Relaxed structures from a DFT study of atomic Cl adsorbed on bare Cu(110)

They can include metastable forms and reference structures, such as a clean host or a free molecule. Learned potentials proposed many of the starting structures, and made any amorphous part.

A slab (ClCu72), relaxed in rev-vdW-DF2 with the first 24 atoms held:
73
Lattice="10.204 0 0 0 10.8229 0 0 0 23.3059" pbc="T T F"
Cu 1.276 1.804 5.066
Cu 3.826 1.804 5.066
Cu 6.378 1.804 5.066
Cu 8.928 1.804 5.066
Cu 1.276 5.411 5.066
Cu 3.826 5.411 5.066
Cu 6.378 5.411 5.066
Cu 8.928 5.411 5.066
Cu 1.276 9.019 5.066
Cu 3.826 9.019 5.066
Cu 6.378 9.019 5.066
Cu 8.928 9.019 5.066
Cu 0 0 6.342
Cu 2.551 0 6.342
Cu 5.102 0 6.342
Cu 7.653 0 6.342
Cu 0 3.607 6.342
Cu 2.551 3.607 6.342
Cu 5.102 3.607 6.342
Cu 7.653 3.607 6.342
Cu 0 7.216 6.342
Cu 2.551 7.216 6.342
Cu 5.102 7.216 6.342
Cu 7.653 7.216 6.342
Cu 1.276 1.804 7.609
Cu 3.827 1.806 7.604
Cu 6.378 1.811 7.603
Cu 8.928 1.807 7.604
Cu 1.276 5.411 7.609
Cu 3.827 5.409 7.604
Cu 6.378 5.405 7.602
Cu 8.928 5.409 7.604
Cu 1.276 9.019 7.61
Cu 3.828 9.019 7.61
Cu 6.378 9.019 7.607
Cu 8.928 9.019 7.61
Cu 0 -0.001 8.868
Cu 2.552 -0.001 8.868
Cu 5.1 -0.001 8.868
Cu 7.655 -0.001 8.869
Cu 0 3.608 8.868
Cu 2.551 3.608 8.868
Cu 5.099 3.608 8.91
Cu 7.656 3.608 8.909
Cu 0 7.216 8.868
Cu 2.552 7.216 8.868
Cu 5.101 7.216 8.868
Cu 7.656 7.216 8.869
Cu 1.276 1.797 10.182
Cu 3.828 1.812 10.184
Cu 6.378 1.8 10.157
Cu 8.927 1.813 10.185
Cu 1.276 5.418 10.181
Cu 3.828 5.403 10.184
Cu 6.378 5.415 10.157
Cu 8.927 5.402 10.185
Cu 1.275 9.019 10.197
Cu 3.822 9.019 10.191
Cu 6.378 9.019 10.19
Cu 8.933 9.019 10.192
Cu 2.553 0.004 11.341
Cu 10.203 0.005 11.341
Cu 0.013 3.608 11.331
Cu 2.538 3.607 11.331
Cu 2.553 7.211 11.341
Cu 5.101 7.217 11.334
Cu 7.655 7.216 11.334
Cu 10.203 7.21 11.341
Cu 5.101 10.822 11.334
Cu 7.655 10.822 11.335
Cu 5.077 3.607 11.431
Cu 7.68 3.608 11.431
Cl 6.378 3.608 13.275

A slab (ClCu72), relaxed in vdW-DF2 with the first 24 atoms held:
73
Lattice="10.6168 0 0 0 11.2608 0 0 0 24.2489" pbc="T T F"
Cu 1.327 1.877 5.271
Cu 3.981 1.877 5.271
Cu 6.636 1.877 5.271
Cu 9.289 1.877 5.271
Cu 1.327 5.63 5.271
Cu 3.981 5.63 5.271
Cu 6.636 5.63 5.271
Cu 9.289 5.63 5.271
Cu 1.327 9.384 5.271
Cu 3.981 9.384 5.271
Cu 6.636 9.384 5.271
Cu 9.289 9.384 5.271
Cu 0 0 6.599
Cu 2.655 0 6.599
Cu 5.308 0 6.599
Cu 7.963 0 6.599
Cu 0 3.753 6.599
Cu 2.655 3.753 6.599
Cu 5.308 3.753 6.599
Cu 7.963 3.753 6.599
Cu 0 7.508 6.599
Cu 2.655 7.508 6.599
Cu 5.308 7.508 6.599
Cu 7.963 7.508 6.599
Cu 1.327 1.877 7.924
Cu 3.983 1.882 7.918
Cu 6.636 1.888 7.913
Cu 9.289 1.883 7.918
Cu 1.327 5.63 7.923
Cu 3.983 5.625 7.917
Cu 6.636 5.619 7.913
Cu 9.289 5.625 7.917
Cu 1.327 9.384 7.925
Cu 3.981 9.384 7.922
Cu 6.636 9.384 7.919
Cu 9.291 9.384 7.922
Cu -0.001 -0.001 9.218
Cu 2.655 -0.001 9.218
Cu 0 3.754 9.216
Cu 2.655 3.754 9.216
Cu -0.001 7.508 9.218
Cu 2.655 7.508 9.218
Cu 5.306 7.508 9.214
Cu 7.967 7.508 9.215
Cu 5.305 11.26 9.214
Cu 7.966 11.26 9.215
Cu 5.306 3.754 9.28
Cu 7.966 3.754 9.279
Cu 1.327 1.867 10.609
Cu 3.985 1.89 10.617
Cu 6.636 1.877 10.57
Cu 9.286 1.891 10.618
Cu 1.327 5.641 10.609
Cu 3.985 5.617 10.617
Cu 6.636 5.631 10.57
Cu 9.286 5.616 10.618
Cu 1.326 9.384 10.632
Cu 3.978 9.384 10.621
Cu 6.636 9.384 10.62
Cu 9.294 9.384 10.622
Cu 2.658 0.006 11.779
Cu 5.309 0.005 11.768
Cu 7.962 0.005 11.769
Cu 10.613 0.007 11.779
Cu 0.022 3.754 11.77
Cu 2.632 3.753 11.77
Cu 2.658 7.502 11.779
Cu 5.309 7.503 11.768
Cu 7.962 7.502 11.768
Cu 10.613 7.501 11.779
Cu 5.254 3.753 11.896
Cu 8.019 3.754 11.896
Cl 6.636 3.754 13.78

A slab (ClCu72), relaxed in RPBE with the first 24 atoms held:
73
Lattice="10.3882 0 0 0 11.0184 0 0 0 23.7268" pbc="T T F"
Cu 1.299 1.836 5.158
Cu 3.895 1.836 5.158
Cu 6.493 1.836 5.158
Cu 9.089 1.836 5.158
Cu 1.299 5.509 5.158
Cu 3.895 5.509 5.158
Cu 6.493 5.509 5.158
Cu 9.089 5.509 5.158
Cu 1.299 9.182 5.158
Cu 3.895 9.182 5.158
Cu 6.493 9.182 5.158
Cu 9.089 9.182 5.158
Cu 0 0 6.457
Cu 2.598 0 6.457
Cu 5.194 0 6.457
Cu 7.792 0 6.457
Cu 0 3.672 6.457
Cu 2.598 3.672 6.457
Cu 5.194 3.672 6.457
Cu 7.792 3.672 6.457
Cu 0 7.346 6.457
Cu 2.598 7.346 6.457
Cu 5.194 7.346 6.457
Cu 7.792 7.346 6.457
Cu 1.299 1.837 7.742
Cu 3.897 1.839 7.737
Cu 6.493 1.844 7.736
Cu 9.089 1.84 7.737
Cu 1.299 5.509 7.741
Cu 3.897 5.506 7.737
Cu 6.493 5.502 7.735
Cu 9.089 5.506 7.737
Cu 1.299 9.182 7.744
Cu 3.896 9.182 7.743
Cu 6.493 9.182 7.739
Cu 9.089 9.182 7.743
Cu 0 0 9.027
Cu 2.598 0 9.027
Cu 5.192 0 9.026
Cu 7.794 0 9.027
Cu 0 3.673 9.027
Cu 2.597 3.673 9.027
Cu 0 7.346 9.027
Cu 2.598 7.346 9.027
Cu 5.192 7.346 9.026
Cu 7.794 7.346 9.027
Cu 5.192 3.673 9.076
Cu 7.794 3.673 9.075
Cu 6.493 1.832 10.337
Cu 6.493 5.514 10.337
Cu 1.299 1.831 10.363
Cu 3.9 1.847 10.368
Cu 9.086 1.848 10.369
Cu 1.299 5.515 10.363
Cu 3.9 5.499 10.367
Cu 9.086 5.498 10.368
Cu 1.298 9.182 10.379
Cu 3.891 9.182 10.371
Cu 6.493 9.182 10.37
Cu 9.095 9.182 10.373
Cu 2.599 0.004 11.536
Cu 10.387 0.005 11.536
Cu 0.012 3.673 11.526
Cu 2.585 3.672 11.526
Cu 2.599 7.341 11.536
Cu 5.192 7.349 11.528
Cu 7.793 7.348 11.528
Cu 10.387 7.34 11.536
Cu 5.192 11.015 11.528
Cu 7.793 11.015 11.529
Cu 5.177 3.672 11.645
Cu 7.81 3.673 11.645
Cl 6.493 3.673 13.528

A slab (Cu72), relaxed in rev-vdW-DF2 with the first 24 atoms held:
72
Lattice="10.204 0 0 0 10.8229 0 0 0 23.3059" pbc="T T F"
Cu 1.276 1.804 5.066
Cu 3.826 1.804 5.066
Cu 6.378 1.804 5.066
Cu 8.928 1.804 5.066
Cu 1.276 5.411 5.066
Cu 3.826 5.411 5.066
Cu 6.378 5.411 5.066
Cu 8.928 5.411 5.066
Cu 1.276 9.019 5.066
Cu 3.826 9.019 5.066
Cu 6.378 9.019 5.066
Cu 8.928 9.019 5.066
Cu 0 0 6.342
Cu 2.551 0 6.342
Cu 5.102 0 6.342
Cu 7.653 0 6.342
Cu 0 3.607 6.342
Cu 2.551 3.607 6.342
Cu 5.102 3.607 6.342
Cu 7.653 3.607 6.342
Cu 0 7.216 6.342
Cu 2.551 7.216 6.342
Cu 5.102 7.216 6.342
Cu 7.653 7.216 6.342
Cu 1.276 1.804 7.611
Cu 3.827 1.804 7.61
Cu 6.378 1.804 7.61
Cu 8.929 1.804 7.61
Cu 1.276 5.411 7.611
Cu 3.826 5.411 7.611
Cu 6.378 5.412 7.61
Cu 8.929 5.411 7.61
Cu 1.276 9.019 7.61
Cu 3.827 9.019 7.611
Cu 6.378 9.019 7.61
Cu 8.929 9.019 7.611
Cu 0.001 0 8.875
Cu 2.551 0 8.876
Cu 5.103 0 8.875
Cu 7.653 0.001 8.874
Cu 0.001 3.607 8.875
Cu 2.551 3.607 8.876
Cu 5.102 3.607 8.875
Cu 7.653 3.608 8.874
Cu 0.001 7.216 8.876
Cu 2.551 7.215 8.875
Cu 5.102 7.215 8.875
Cu 7.653 7.215 8.874
Cu 1.277 1.803 10.198
Cu 3.828 1.803 10.199
Cu 6.378 1.804 10.198
Cu 8.929 1.804 10.197
Cu 1.276 5.411 10.199
Cu 3.826 5.411 10.198
Cu 6.378 5.411 10.197
Cu 8.93 5.411 10.198
Cu 1.276 9.019 10.199
Cu 3.826 9.019 10.198
Cu 6.378 9.019 10.197
Cu 8.929 9.019 10.197
Cu 0 0.001 11.349
Cu 2.551 0 11.35
Cu 5.103 0 11.349
Cu 7.653 0.001 11.348
Cu 0 3.607 11.349
Cu 2.551 3.607 11.349
Cu 5.103 3.607 11.348
Cu 7.653 3.608 11.348
Cu 0 7.216 11.349
Cu 2.55 7.215 11.349
Cu 5.102 7.215 11.347
Cu 7.652 7.215 11.347

A slab (Cu72), relaxed in vdW-DF2 with the first 24 atoms held:
72
Lattice="10.6168 0 0 0 11.2608 0 0 0 24.2489" pbc="T T F"
Cu 1.327 1.877 5.271
Cu 3.981 1.877 5.271
Cu 6.636 1.877 5.271
Cu 9.289 1.877 5.271
Cu 1.327 5.63 5.271
Cu 3.981 5.63 5.271
Cu 6.636 5.63 5.271
Cu 9.289 5.63 5.271
Cu 1.327 9.384 5.271
Cu 3.981 9.384 5.271
Cu 6.636 9.384 5.271
Cu 9.289 9.384 5.271
Cu 0 0 6.599
Cu 2.655 0 6.599
Cu 5.308 0 6.599
Cu 7.963 0 6.599
Cu 0 3.753 6.599
Cu 2.655 3.753 6.599
Cu 5.308 3.753 6.599
Cu 7.963 3.753 6.599
Cu 0 7.508 6.599
Cu 2.655 7.508 6.599
Cu 5.308 7.508 6.599
Cu 7.963 7.508 6.599
Cu 1.327 1.876 7.926
Cu 3.982 1.876 7.925
Cu 6.636 1.877 7.926
Cu 9.29 1.877 7.926
Cu 1.327 5.63 7.926
Cu 3.981 5.63 7.926
Cu 6.636 5.631 7.925
Cu 9.29 5.63 7.925
Cu 1.327 9.384 7.926
Cu 3.982 9.384 7.926
Cu 6.636 9.383 7.925
Cu 9.29 9.383 7.926
Cu 0.001 0 9.222
Cu 2.655 0 9.224
Cu 5.309 0 9.222
Cu 7.963 0.001 9.222
Cu 0.001 3.753 9.222
Cu 2.655 3.753 9.223
Cu 5.308 3.753 9.222
Cu 7.963 3.753 9.222
Cu 0.001 7.508 9.223
Cu 2.655 7.508 9.223
Cu 5.308 7.506 9.222
Cu 7.963 7.507 9.221
Cu 1.329 1.876 10.627
Cu 3.983 1.876 10.628
Cu 6.636 1.877 10.627
Cu 9.29 1.877 10.626
Cu 1.327 5.63 10.628
Cu 3.981 5.63 10.627
Cu 6.636 5.63 10.626
Cu 9.291 5.63 10.627
Cu 1.327 9.384 10.628
Cu 3.981 9.384 10.627
Cu 6.636 9.384 10.626
Cu 9.29 9.384 10.626
Cu 0 0.001 11.788
Cu 2.655 0 11.789
Cu 5.309 0 11.788
Cu 7.963 0.001 11.787
Cu 0 3.753 11.788
Cu 2.655 3.753 11.789
Cu 5.309 3.753 11.787
Cu 7.963 3.753 11.787
Cu 0 7.508 11.788
Cu 2.654 7.508 11.788
Cu 5.309 7.507 11.786
Cu 7.962 7.507 11.787

A slab (Cu72), relaxed in RPBE with the first 24 atoms held:
72
Lattice="10.3882 0 0 0 11.0184 0 0 0 23.7268" pbc="T T F"
Cu 1.299 1.836 5.158
Cu 3.895 1.836 5.158
Cu 6.493 1.836 5.158
Cu 9.089 1.836 5.158
Cu 1.299 5.509 5.158
Cu 3.895 5.509 5.158
Cu 6.493 5.509 5.158
Cu 9.089 5.509 5.158
Cu 1.299 9.182 5.158
Cu 3.895 9.182 5.158
Cu 6.493 9.182 5.158
Cu 9.089 9.182 5.158
Cu 0 0 6.457
Cu 2.598 0 6.457
Cu 5.194 0 6.457
Cu 7.792 0 6.457
Cu 0 3.672 6.457
Cu 2.598 3.672 6.457
Cu 5.194 3.672 6.457
Cu 7.792 3.672 6.457
Cu 0 7.346 6.457
Cu 2.598 7.346 6.457
Cu 5.194 7.346 6.457
Cu 7.792 7.346 6.457
Cu 1.299 1.836 7.746
Cu 3.896 1.836 7.745
Cu 6.493 1.836 7.745
Cu 9.09 1.836 7.745
Cu 1.299 5.509 7.746
Cu 3.895 5.509 7.746
Cu 6.493 5.51 7.745
Cu 9.091 5.509 7.745
Cu 1.299 9.182 7.745
Cu 3.896 9.182 7.746
Cu 6.493 9.181 7.745
Cu 9.09 9.181 7.746
Cu 0.001 0 9.034
Cu 2.598 0 9.035
Cu 5.195 0 9.034
Cu 7.792 0.001 9.033
Cu 0.001 3.673 9.033
Cu 2.598 3.672 9.035
Cu 5.194 3.673 9.033
Cu 7.792 3.673 9.033
Cu 0.001 7.346 9.034
Cu 2.598 7.346 9.034
Cu 5.194 7.345 9.033
Cu 7.792 7.345 9.033
Cu 1.3 1.835 10.38
Cu 3.897 1.835 10.381
Cu 6.493 1.836 10.38
Cu 9.091 1.836 10.379
Cu 1.299 5.509 10.381
Cu 3.895 5.509 10.38
Cu 6.493 5.509 10.379
Cu 9.091 5.509 10.38
Cu 1.299 9.182 10.381
Cu 3.895 9.182 10.38
Cu 6.493 9.182 10.379
Cu 9.09 9.182 10.379
Cu 0 0.001 11.548
Cu 2.598 0 11.549
Cu 5.195 0 11.548
Cu 7.792 0.001 11.547
Cu 0 3.672 11.548
Cu 2.598 3.672 11.549
Cu 5.195 3.672 11.547
Cu 7.792 3.673 11.547
Cu 0 7.346 11.548
Cu 2.596 7.346 11.548
Cu 5.194 7.345 11.546
Cu 7.791 7.345 11.547
